Relaxed structures from a DFT study of gaseous BBr2; name: boron dibromide

They can include metastable forms and fragments. An ion may have rearranged or come apart. Learned potentials proposed many of the starting structures.

The cation of BBr2 (1 B and 2 Br atoms, charge +1, singlet), relaxed in ωB97X-D3(BJ):
3
pbc="F F F"
B 0.001 0 0
Br 0.02 0.873 -1.528
Br -0.021 -0.873 1.528

The anion of BBr2 (1 B and 2 Br atoms, charge -1, singlet), relaxed in ωB97X-D3(BJ):
3
pbc="F F F"
B -0.78 0.194 -0.346
Br 0.922 1.404 -0.186
Br -0.142 -1.598 0.532
